Relaxed structures from a DFT study of these cases:
- an O vacancy with added N near the interface of amorphous Al2O3 on amorphous InGaZnO4
- an O vacancy near the interface of amorphous Al2O3 on amorphous InGaZnO4

They can include metastable forms and reference structures, such as a clean host or a free molecule. Learned potentials proposed many of the starting structures, and made any amorphous part.

A periodic cell (Al52Ga20In20NO157Zn20, charge +3, net moment 2 μB), relaxed in r2SCAN:
270
Lattice="11 0 0 0 11 0 0 0 25.6374" pbc="T T T"
O 0.317 9.953 0.101
Ga 8.394 3.782 0.323
In 2.612 4.02 0.459
Zn 3.591 0.61 0.726
Zn 7.058 0.272 0.801
O 5.847 7.356 0.892
In 9.438 9.09 0.937
O 9.035 5.353 1.096
In 3.668 7.638 1.061
O 1.538 7.786 1.054
Ga 5.734 5.382 1.153
O 3.886 5.513 1.161
In 0.056 6.186 1.219
O 5.816 3.331 1.252
O 3.109 2.288 1.646
O 9.155 2.674 1.621
Zn 0.057 2.926 1.647
O 3.363 9.882 1.61
O 0.416 0.968 1.691
Zn 1.466 9.748 1.791
O 1.024 4.504 2.137
O 8.697 10.645 2.234
O 5.83 0.332 2.362
O 9.627 7.607 2.48
Ga 5.775 2.167 2.61
O 6.403 5.585 2.92
Zn 8.471 5.867 2.95
Ga 10.273 0.334 2.978
O 4.268 7.73 3.113
Ga 2.827 2.078 3.444
O 0.331 9.773 3.41
Zn 8.861 2.927 3.512
In 4.215 9.906 3.547
O 0.991 6.734 3.61
O 7.164 2.135 3.821
O 4.578 2.717 3.931
Ga 10.691 8.03 3.941
Zn 4.987 4.738 4.038
Ga 1.322 4.897 3.971
In 7.33 10.97 4.135
O 2.856 0.41 4.166
O 9.384 4.599 4.248
Zn 2.812 7.151 4.238
O 1.537 3.026 4.29
In 6.027 7.373 4.292
O 10.035 1.447 4.415
O 5.984 9.438 4.489
O 3.182 5.218 4.562
O 7.934 6.936 4.974
Zn 1.509 10.231 4.997
O 2.876 8.868 5.109
O 8.75 10.067 5.392
Ga 5.729 2.469 5.534
Zn 0.126 2.97 5.638
O 6.183 4.275 5.554
O 10.652 8.169 5.739
O 0.865 4.956 5.903
O 6.617 0.945 5.96
In 8.292 5.032 5.952
O 5.041 6.857 6.116
In 9.728 0.556 6.432
In 2.802 4.138 6.434
O 4.159 2.406 6.609
In 8.656 8.269 6.567
Zn 0.289 6.589 6.729
O 0.777 10.787 6.708
In 3.849 8.337 6.903
O 9.742 2.637 6.993
Zn 2.768 0.972 7.053
O 1.526 2.548 7.12
O 4.146 10.449 7.274
Zn 5.67 5.439 7.367
O 9.405 6.351 7.369
O 1.732 7.736 7.597
In 6.371 10.855 7.679
O 7.457 4.452 7.79
O 7.049 8.847 7.794
Ga 0.797 9.345 7.885
O 8.46 0.435 8.142
O 4.02 4.564 8.089
In 8.101 2.573 8.505
Ga 4.434 2.734 8.556
O 10.116 9.094 8.649
O 6.092 1.892 8.65
In 0.256 3.021 8.72
Zn 8.545 5.56 9.002
O 4.197 8.37 9.013
O 3.326 1.211 9.125
Ga 3.884 10.274 9.178
O 5.963 6.144 9.26
O 1.965 9.812 9.32
O 10.944 1.167 9.617
O 9.495 3.852 9.608
Zn 2.285 7.703 9.567
In 6.301 8.18 9.647
O 5.689 10.418 9.826
O 1.689 3.813 9.989
In 9.364 10.945 10.022
Zn 1.648 0.535 10.121
Ga 9.999 7.926 10.136
O 8.341 7.073 10.239
Ga 4.701 5.288 10.268
O 4.576 3.419 10.384
O 0.537 6.993 10.367
Zn 6.148 1.308 10.576
O 8.098 1.569 10.58
O 3.21 6.422 10.714
Ga 2.925 2.952 11.153
In 1.336 5.362 11.429
O 9.797 9.364 11.352
In 9.291 2.983 11.622
O 2.199 1.378 11.738
O 3.357 9.307 11.838
Zn 7.511 6.214 11.925
O 5.883 8.47 11.942
O 5.411 5.91 11.992
Ga 4.222 7.483 11.979
O 5.221 1.21 12.243
O 10.841 4.213 12.325
Zn 4.997 10.31 12.335
O 8.012 4.442 12.378
O 2.81 4.216 12.467
O 10.122 1.252 12.694
Ga 0.941 1.233 13.04
Ga 9.8 8.777 13.114
O 8.283 7.64 13.213
Ga 2.238 9.01 13.292
Zn 4.33 4.855 13.362
O 3.22 7.319 13.522
O 0.532 8.021 13.466
Ga 5.89 2.021 13.714
Ga 6.689 8.393 13.735
O 1.365 10.626 13.832
O 7.734 2.155 13.906
Al 0.065 4.005 14.046
O 6.253 10.144 14.042
O 5.815 3.828 14.059
Al 7.747 4.006 14.067
O 0.913 2.493 14.353
O 1.169 5.309 14.418
O 9.486 9.841 14.565
In 9.274 0.97 14.709
O 9.474 3.883 14.859
Al 0.72 6.925 14.877
O 7.423 5.504 15.056
O 3.071 9.231 15.124
O 5.668 7.559 15.169
O 4.039 5.645 15.294
Al 3.683 7.499 15.311
O 5.279 1.394 15.396
Al 1.814 10.386 15.546
Al 6.188 10.89 15.632
O 10.193 7.156 15.702
O 2.967 3.281 15.83
Al 5.752 5.554 15.761
Al 2.352 4.964 15.911
Al 1.3 2.377 16.126
Al 8.613 6.387 16.057
O 2.023 6.932 16.067
Al 9.733 8.917 16.1
O 7.836 0.179 16.227
O 2.215 0.877 16.299
O 8.095 8.143 16.288
O 10.409 1.717 16.405
Al 4.517 2.704 16.401
O 0.411 9.611 16.361
O 0.572 4.032 16.553
Al 9.762 3.448 16.695
O 5.661 4.029 16.78
O 5.508 9.743 16.784
Al 6.41 8.126 16.862
O 8.005 2.745 17.2
O 8.864 5.044 17.235
O 6.559 6.321 17.349
O 4.04 7.662 17.287
Al 7.2 4.253 17.609
Al 7.918 1.1 17.717
O 2.531 5.085 17.739
Al 4.101 9.331 17.729
O 2.618 10.148 17.887
O 4.252 1.9 17.961
Al 2.58 6.809 17.991
Al 2.694 0.994 18.143
Al 0.904 9.488 18.06
O 1.436 2.29 18.188
Al 1.1 4.191 18.409
O 10.038 8.941 18.432
O 6.449 0.572 18.582
O 10.174 3.331 18.595
O 1.284 7.872 18.574
O 6.774 8.472 18.662
O 9.156 0.731 18.924
Al 10.799 1.688 18.869
O 0.082 5.615 18.87
Al 7.185 6.722 19.064
O 0.497 10.909 19.067
Al 9.415 4.921 19.193
Al 10.604 7.3 19.172
O 7.331 4.695 19.332
O 8.894 6.705 19.264
Al 5.074 1.481 19.51
O 4.629 9.329 19.512
Al 6.354 10.045 19.481
Al 9.682 10.202 19.632
O 3.367 6.644 19.713
O 3.413 0.72 19.951
O 1.87 4.141 20.23
Al 4.657 7.642 20.295
O 5.967 6.489 20.364
O 5.912 2.786 20.468
O 0.435 1.775 20.6
N 7.921 9.666 20.629
Al 6.114 4.65 20.771
Al 0.923 0.051 20.864
O 5.79 0.225 20.898
O 9.701 4.663 20.947
Al 2.89 5.418 20.88
O 10.864 7.409 20.943
O 2.047 9.587 20.93
Al 3.776 10.243 21.028
O 10.335 10.266 21.256
Al 1.325 2.984 21.442
O 4.355 4.63 21.641
O 7.522 8.991 21.598
Al 6.691 1.684 21.721
Al 0.017 5.701 21.728
Al 1.317 8.112 21.686
O 4.223 8.482 21.772
O 1.832 6.374 21.943
O 8.25 2.444 22.201
O 7.11 4.886 22.319
Al 8.82 4.219 22.408
O 2.699 2.407 22.467
O 1.047 0.307 22.64
O 0.553 4.049 22.589
O 3.894 10.903 22.79
Al 4.155 3.313 22.858
O 5.519 2.141 23.038
O 9.845 5.894 23.096
Al 10.625 10.24 23.058
O 7.257 0.358 23.198
Al 2.503 0.841 23.337
O 0.734 8.714 23.268
O 9.255 9.124 23.413
Al 4.314 8.261 23.489
Al 7.623 9.679 23.55
Al 5.418 0.293 23.661
Al 6.634 5.811 23.746
Al 8.628 1.747 23.84
O 5.276 6.876 23.937
Al 9.464 7.398 23.851
O 5.767 9.375 23.921
O 9.99 0.64 24.208
O 9.335 3.579 24.157
O 7.715 7.2 24.173
Al 0.127 4.027 24.289
O 4.156 3.542 24.607
O 3.022 8.352 24.656
O 2.2 0.641 25.005
Al 1.182 8.43 24.995
O 6.702 4.693 25.135
Al 6.462 8.075 25.121
O 7.507 2.112 25.215
Al 5.737 2.758 25.165
O 1.056 5.231 25.169
O 5.248 0.918 25.31
O 0.615 2.668 25.316
O 10.394 7.602 25.32
Al 0.465 0.838 25.479
O 7.622 9.523 25.489

A periodic cell (Al52Ga20In20NO157Zn20, charge +4, net moment 1 μB), relaxed in r2SCAN:
270
Lattice="11 0 0 0 11 0 0 0 25.6374" pbc="T T T"
O 0.318 9.952 0.113
Ga 8.38 3.795 0.293
In 2.618 4.021 0.459
Zn 3.581 0.61 0.726
Zn 7.021 0.252 0.791
O 5.853 7.353 0.903
In 9.434 9.096 0.937
O 9.039 5.348 1.103
In 3.673 7.638 1.066
O 1.542 7.785 1.061
O 5.814 3.333 1.247
Ga 5.733 5.381 1.157
O 3.886 5.512 1.178
In 0.066 6.189 1.222
O 9.154 2.728 1.626
Zn 0.067 2.93 1.641
O 3.364 9.889 1.627
O 0.4 0.976 1.693
O 3.109 2.286 1.656
Zn 1.466 9.737 1.793
O 1.023 4.508 2.149
O 8.698 10.652 2.249
O 5.838 0.343 2.383
O 9.623 7.61 2.486
Ga 5.777 2.181 2.613
O 6.402 5.579 2.934
Zn 8.47 5.876 2.949
Ga 10.278 0.329 2.99
O 4.271 7.731 3.123
O 0.338 9.774 3.421
Ga 2.83 2.082 3.453
Zn 8.862 2.924 3.52
O 0.985 6.736 3.625
In 4.216 9.911 3.559
O 7.154 2.162 3.843
O 4.582 2.736 3.938
Ga 10.686 8.034 3.947
Zn 4.976 4.75 4.042
Ga 1.319 4.901 3.981
In 7.33 10.974 4.132
O 2.872 0.424 4.202
O 9.388 4.604 4.24
Zn 2.805 7.16 4.233
O 1.547 3.033 4.307
In 6.031 7.377 4.295
O 10.037 1.456 4.42
O 5.987 9.44 4.502
O 3.179 5.229 4.585
O 7.937 6.937 4.985
Zn 1.515 10.236 5.001
O 2.878 8.87 5.118
O 8.751 10.073 5.394
Ga 5.729 2.468 5.531
Zn 0.135 2.962 5.646
O 6.176 4.29 5.588
O 10.646 8.17 5.75
O 0.858 4.956 5.918
In 8.325 5.04 5.95
O 6.614 0.945 5.963
O 5.052 6.855 6.133
In 9.725 0.562 6.435
In 2.799 4.144 6.447
O 4.161 2.42 6.619
In 8.653 8.279 6.572
Zn 0.296 6.596 6.732
O 0.776 10.795 6.711
In 3.849 8.335 6.908
Zn 2.768 0.968 7.042
O 9.737 2.65 6.997
O 1.53 2.551 7.134
Zn 5.692 5.425 7.346
O 4.146 10.444 7.281
O 9.409 6.349 7.377
O 1.73 7.741 7.6
In 6.37 10.85 7.677
O 7.466 4.464 7.788
O 7.045 8.843 7.797
Ga 0.79 9.35 7.882
O 8.46 0.435 8.145
O 4.035 4.572 8.114
In 8.101 2.566 8.512
Ga 4.43 2.716 8.561
O 10.109 9.097 8.647
O 6.094 1.893 8.653
In 0.25 3.029 8.725
Zn 8.557 5.562 9.007
O 4.19 8.363 9.026
O 3.319 1.203 9.123
O 5.95 6.141 9.231
Ga 3.878 10.272 9.183
O 1.957 9.811 9.322
O 10.938 1.178 9.625
O 9.482 3.857 9.613
Zn 2.268 7.717 9.57
In 6.302 8.186 9.652
O 5.688 10.412 9.82
O 1.68 3.831 9.994
In 9.363 10.948 10.031
Zn 1.641 0.536 10.12
Ga 9.986 7.937 10.137
Ga 4.646 5.274 10.191
O 8.329 7.073 10.234
O 4.558 3.407 10.385
O 0.522 6.998 10.36
Zn 6.147 1.293 10.576
O 8.093 1.57 10.582
O 3.186 6.415 10.699
Ga 2.909 2.954 11.149
In 1.306 5.377 11.434
O 9.785 9.364 11.358
In 9.285 2.971 11.635
O 2.189 1.387 11.735
O 3.358 9.298 11.824
O 5.397 5.879 11.937
Zn 7.514 6.22 11.929
O 5.886 8.44 11.937
Ga 4.216 7.476 11.959
O 5.216 1.193 12.234
O 10.843 4.199 12.328
Zn 4.991 10.294 12.348
O 8.025 4.456 12.381
O 2.823 4.243 12.46
O 10.116 1.24 12.693
Ga 0.933 1.225 13.04
Ga 9.803 8.778 13.126
O 8.284 7.638 13.21
Zn 4.354 4.867 13.349
Ga 2.239 9.001 13.283
O 3.231 7.304 13.506
O 0.535 8.011 13.455
Ga 5.898 2.007 13.697
Ga 6.695 8.39 13.746
O 1.364 10.619 13.818
O 7.74 2.157 13.891
O 5.821 3.82 14.011
O 6.248 10.141 14.035
Al 0.062 4.005 14.057
Al 7.747 4.01 14.07
O 0.927 2.497 14.341
O 1.173 5.309 14.402
O 9.49 9.831 14.581
In 9.264 0.955 14.712
O 9.469 3.889 14.857
Al 0.72 6.923 14.875
O 7.411 5.507 15.053
O 3.074 9.226 15.096
O 5.669 7.564 15.172
O 4.051 5.643 15.279
Al 3.686 7.499 15.304
O 5.282 1.4 15.381
Al 1.823 10.385 15.533
Al 6.178 10.89 15.629
O 10.197 7.15 15.705
O 2.971 3.283 15.819
Al 5.753 5.586 15.789
Al 2.358 4.965 15.903
Al 1.307 2.373 16.12
Al 8.615 6.383 16.05
O 2.03 6.926 16.054
Al 9.743 8.911 16.13
O 7.825 0.178 16.222
O 2.227 0.876 16.286
O 8.097 8.138 16.281
O 10.413 1.716 16.383
Al 4.519 2.706 16.395
O 0.43 9.604 16.351
O 0.572 4.029 16.537
Al 9.762 3.443 16.692
O 5.67 4.031 16.761
O 5.505 9.745 16.782
Al 6.42 8.139 16.868
O 8.007 2.736 17.196
O 8.857 5.038 17.229
O 4.036 7.663 17.281
O 6.549 6.332 17.355
Al 7.202 4.24 17.61
Al 7.912 1.092 17.718
O 2.533 5.082 17.73
Al 4.108 9.326 17.742
O 2.628 10.15 17.882
O 4.259 1.906 17.957
Al 2.584 6.805 17.993
Al 0.919 9.489 18.049
Al 2.704 0.995 18.136
O 1.437 2.284 18.176
Al 1.102 4.188 18.404
O 10.034 8.939 18.395
O 6.448 0.57 18.586
O 10.178 3.328 18.586
O 1.286 7.871 18.567
O 6.783 8.481 18.663
O 9.161 0.725 18.913
Al 10.802 1.684 18.869
O 0.082 5.612 18.857
Al 7.186 6.726 19.066
O 0.497 10.899 19.062
Al 9.416 4.92 19.188
Al 10.607 7.296 19.159
O 7.328 4.693 19.329
O 8.896 6.704 19.254
Al 5.074 1.483 19.511
O 4.634 9.322 19.521
Al 6.358 10.046 19.493
Al 9.69 10.194 19.618
O 3.368 6.64 19.712
O 3.418 0.718 19.946
O 1.869 4.138 20.224
Al 4.654 7.636 20.305
O 5.971 6.492 20.368
O 5.91 2.786 20.474
O 0.44 1.77 20.594
N 7.929 9.663 20.631
Al 6.114 4.65 20.771
Al 0.924 0.046 20.859
O 5.793 0.225 20.906
O 9.701 4.664 20.941
Al 2.888 5.415 20.878
O 10.866 7.41 20.932
O 2.049 9.585 20.928
Al 3.775 10.241 21.03
O 10.337 10.258 21.247
Al 1.325 2.982 21.439
O 4.354 4.631 21.643
O 7.527 8.99 21.602
Al 6.69 1.685 21.725
Al 0.015 5.702 21.723
Al 1.317 8.11 21.683
O 4.217 8.477 21.779
O 1.828 6.371 21.939
O 8.252 2.442 22.204
O 7.111 4.884 22.32
Al 8.822 4.217 22.404
O 2.698 2.406 22.467
O 1.045 0.305 22.636
O 0.549 4.045 22.586
O 3.893 10.902 22.792
Al 4.155 3.313 22.859
O 5.521 2.141 23.05
O 9.848 5.896 23.094
Al 10.624 10.239 23.052
O 7.259 0.356 23.207
Al 2.5 0.84 23.335
O 0.734 8.71 23.269
O 9.258 9.127 23.42
Al 4.313 8.259 23.496
Al 7.622 9.672 23.547
Al 5.417 0.286 23.66
Al 6.637 5.816 23.742
Al 8.625 1.739 23.84
Al 9.47 7.4 23.85
O 5.766 9.373 23.924
O 5.277 6.876 23.95
O 9.993 0.639 24.21
O 9.335 3.584 24.159
O 7.718 7.205 24.171
Al 0.13 4.027 24.287
O 4.156 3.541 24.61
O 3.023 8.354 24.667
O 2.196 0.64 25.005
Al 1.183 8.43 24.997
O 6.711 4.705 25.14
Al 6.461 8.07 25.124
O 7.507 2.115 25.216
Al 5.733 2.748 25.16
O 1.059 5.229 25.174
O 5.25 0.907 25.317
O 0.615 2.668 25.319
O 10.392 7.6 25.327
Al 0.461 0.837 25.478
O 7.617 9.521 25.497

A periodic cell (Al52Ga20In20NO157Zn20, charge +2, net moment 1 μB), relaxed in r2SCAN:
270
Lattice="11 0 0 0 11 0 0 0 25.6374" pbc="T T T"
O 7.68 9.538 0.195
O 0.397 10.027 0.152
Ga 8.366 3.798 0.258
In 2.597 4.024 0.421
Zn 3.579 0.646 0.727
O 5.811 7.271 0.674
Zn 7.07 0.295 0.803
O 9.094 5.36 1.02
In 3.706 7.622 1.009
Ga 5.736 5.345 1.093
O 1.583 7.82 1.056
In 9.531 9.187 1.067
O 5.861 3.296 1.208
O 3.889 5.485 1.204
In 0.089 6.237 1.213
O 3.129 2.329 1.631
O 9.068 2.712 1.601
Zn 10.969 3.025 1.587
O 3.428 9.898 1.575
O 0.419 1.086 1.695
Zn 1.543 9.759 1.806
O 0.989 4.537 2.171
O 5.891 0.358 2.404
O 8.808 10.707 2.413
O 9.682 7.606 2.535
Ga 5.846 2.192 2.615
O 6.453 5.616 2.856
Zn 8.51 5.855 2.873
Ga 10.395 0.411 3.048
O 4.369 7.769 3.06
Ga 2.879 2.12 3.423
O 0.415 9.807 3.428
Zn 8.887 2.958 3.508
In 4.311 9.949 3.498
O 1.082 6.795 3.629
O 7.201 2.174 3.866
O 4.631 2.756 3.913
Zn 5.036 4.774 3.993
Ga 1.381 4.948 3.964
Ga 10.761 8.056 3.974
O 2.914 0.433 4.099
O 9.382 4.643 4.231
Zn 2.912 7.201 4.208
In 7.408 10.995 4.169
In 6.081 7.404 4.303
O 1.671 3.087 4.355
O 10.129 1.536 4.473
O 6.048 9.469 4.503
O 3.244 5.274 4.55
O 7.96 6.992 5.038
Zn 1.615 10.269 4.997
O 2.977 8.909 5.091
Ga 5.769 2.499 5.524
O 6.202 4.317 5.543
O 8.809 10.117 5.472
Zn 0.158 3.008 5.625
O 10.702 8.2 5.77
O 0.888 4.981 5.882
In 8.31 5.079 5.946
O 6.653 0.979 5.987
O 5.081 6.897 6.121
In 2.834 4.128 6.378
In 9.79 0.602 6.488
O 4.187 2.41 6.6
In 8.704 8.312 6.624
Zn 0.326 6.6 6.731
O 0.848 10.815 6.703
In 3.897 8.372 6.91
O 9.767 2.678 7.02
Zn 2.772 0.995 7.078
O 1.541 2.572 7.123
O 4.165 10.483 7.295
Zn 5.679 5.46 7.359
O 9.448 6.365 7.386
O 1.781 7.751 7.582
In 6.387 10.893 7.706
O 7.471 4.481 7.782
O 7.071 8.888 7.837
Ga 0.824 9.349 7.852
O 4.023 4.579 8.063
O 8.476 0.471 8.173
In 8.101 2.605 8.511
Ga 4.434 2.761 8.551
O 10.131 9.092 8.591
O 6.096 1.933 8.674
In 0.263 3.043 8.714
Zn 8.56 5.576 9.001
O 4.212 8.405 9.032
O 3.316 1.243 9.145
Ga 3.891 10.308 9.194
O 5.957 6.167 9.255
O 1.969 9.824 9.314
O 10.943 1.174 9.594
O 9.5 3.871 9.616
Zn 2.293 7.722 9.554
In 6.306 8.203 9.671
O 5.683 10.476 9.853
O 1.678 3.823 9.995
Zn 1.63 0.528 10.14
Ga 10.003 7.938 10.087
In 9.351 10.987 10.057
O 8.349 7.086 10.23
Ga 4.695 5.31 10.259
O 0.538 7.006 10.339
O 4.555 3.443 10.383
Zn 6.13 1.361 10.615
O 8.085 1.601 10.605
O 3.204 6.441 10.706
Ga 2.907 2.941 11.15
O 9.816 9.371 11.312
In 1.326 5.383 11.423
In 9.312 3.003 11.616
O 2.167 1.373 11.754
Zn 7.499 6.216 11.927
O 5.861 8.507 11.917
O 3.334 9.34 11.88
O 5.401 5.931 11.981
Ga 4.208 7.526 11.966
O 5.183 1.285 12.283
O 10.825 4.256 12.332
O 7.981 4.429 12.358
Zn 4.965 10.365 12.376
O 2.773 4.209 12.457
O 10.117 1.269 12.704
Ga 0.941 1.206 13.097
Ga 9.786 8.759 13.067
O 8.248 7.656 13.165
Zn 4.248 4.941 13.325
Ga 2.212 9.006 13.332
O 3.206 7.278 13.493
O 0.502 8.004 13.48
Ga 6.663 8.417 13.72
Ga 5.834 2.073 13.783
O 7.676 2.18 13.931
O 1.325 10.606 13.907
Al 0.074 4.004 14.047
O 6.248 10.181 14.025
O 5.76 3.911 14.129
Al 7.814 4.007 14.056
O 0.93 2.507 14.361
O 1.159 5.313 14.43
O 9.416 9.848 14.482
In 9.245 0.993 14.716
O 9.485 3.844 14.839
Al 0.667 6.912 14.914
O 7.431 5.466 15.042
O 5.633 7.578 15.088
O 3.038 9.191 15.105
O 4.016 5.609 15.288
Al 3.69 7.458 15.286
O 5.24 1.369 15.423
Al 5.719 5.21 15.594
Al 6.192 10.874 15.646
O 10.098 7.134 15.673
Al 1.78 10.319 15.656
O 2.934 3.26 15.871
Al 2.322 4.951 15.934
Al 9.639 8.902 15.98
O 2.009 6.93 16.068
O 7.845 0.17 16.234
Al 1.256 2.38 16.162
Al 8.507 6.38 16.153
O 2.103 0.86 16.344
O 8.021 8.157 16.32
O 10.386 1.731 16.382
O 0.287 9.562 16.393
Al 4.416 2.584 16.498
O 0.54 4.056 16.57
Al 9.748 3.441 16.72
O 5.613 3.891 16.835
Al 6.277 8.001 16.824
O 5.504 9.721 16.773
O 7.999 2.72 17.195
O 8.871 5.005 17.248
O 4.091 7.621 17.233
O 6.627 6.191 17.295
Al 7.179 4.223 17.622
Al 7.932 1.079 17.749
O 2.519 5.095 17.749
Al 4.085 9.302 17.687
O 2.557 10.017 17.715
O 4.108 1.739 18.007
Al 2.601 6.815 18
Al 0.816 9.454 18.109
Al 2.472 0.874 18.23
O 1.398 2.358 18.198
Al 1.104 4.201 18.444
O 6.425 0.583 18.568
O 10.119 3.309 18.639
O 1.263 7.825 18.582
O 6.569 8.316 18.637
O 10.1 8.976 18.668
O 9.213 0.679 18.93
Al 10.799 1.692 18.93
O 0.764 0.04 18.983
O 0.061 5.585 18.956
Al 7.156 6.649 19.061
Al 9.392 4.897 19.232
O 8.87 6.691 19.245
Al 10.594 7.284 19.248
O 7.345 4.625 19.354
Al 6.285 10.001 19.387
Al 4.966 1.418 19.537
O 4.545 9.35 19.46
O 3.41 6.665 19.697
Al 9.479 10.147 19.807
O 3.244 0.672 20.036
O 1.903 4.146 20.232
Al 4.736 7.655 20.263
O 5.95 6.389 20.357
N 7.784 9.698 20.415
O 5.85 2.727 20.473
O 0.427 1.788 20.647
Al 1.018 0.062 20.841
Al 6.072 4.592 20.774
O 5.629 0.198 20.86
Al 2.917 5.441 20.87
O 9.654 4.698 21.03
O 10.82 7.376 21.024
O 2.05 9.524 20.959
Al 3.788 10.204 21.064
O 10.406 10.307 21.246
O 7.237 8.847 21.334
Al 1.37 2.988 21.447
O 4.341 4.577 21.609
Al 6.599 1.587 21.711
Al 1.292 8.1 21.722
Al 0.029 5.687 21.794
O 4.297 8.498 21.753
O 1.862 6.392 21.938
O 8.217 2.289 22.137
Al 8.717 4.019 22.329
O 7.098 4.79 22.314
O 2.733 2.392 22.463
O 1.095 0.277 22.648
O 0.609 4.062 22.583
Al 4.169 3.314 22.867
O 3.913 10.861 22.858
Al 7.503 9.484 22.967
Al 10.616 10.258 23.04
O 7.178 0.229 23.075
O 5.533 2.128 23.092
Al 2.533 0.844 23.34
O 10.091 5.919 23.319
O 0.675 8.713 23.305
O 9.165 9.145 23.34
Al 4.364 8.097 23.455
O 5.129 6.582 23.633
Al 5.434 0.18 23.716
Al 6.626 5.795 23.711
Al 8.63 1.677 23.81
Al 9.507 7.453 23.888
O 5.866 9.232 23.93
O 9.276 3.553 24.056
O 7.713 7.198 24.136
O 10.015 0.633 24.2
Al 0.045 4.219 24.24
O 4.16 3.518 24.623
O 3.055 8.325 24.618
O 2.201 0.779 25.015
Al 1.21 8.476 25.007
Al 5.737 2.69 25.115
O 6.74 4.673 25.113
O 7.51 2.034 25.166
O 1.102 5.293 25.19
Al 6.714 8.221 25.237
O 5.265 0.852 25.337
O 0.515 2.784 25.288
O 10.381 7.717 25.389
Al 0.469 0.93 25.475
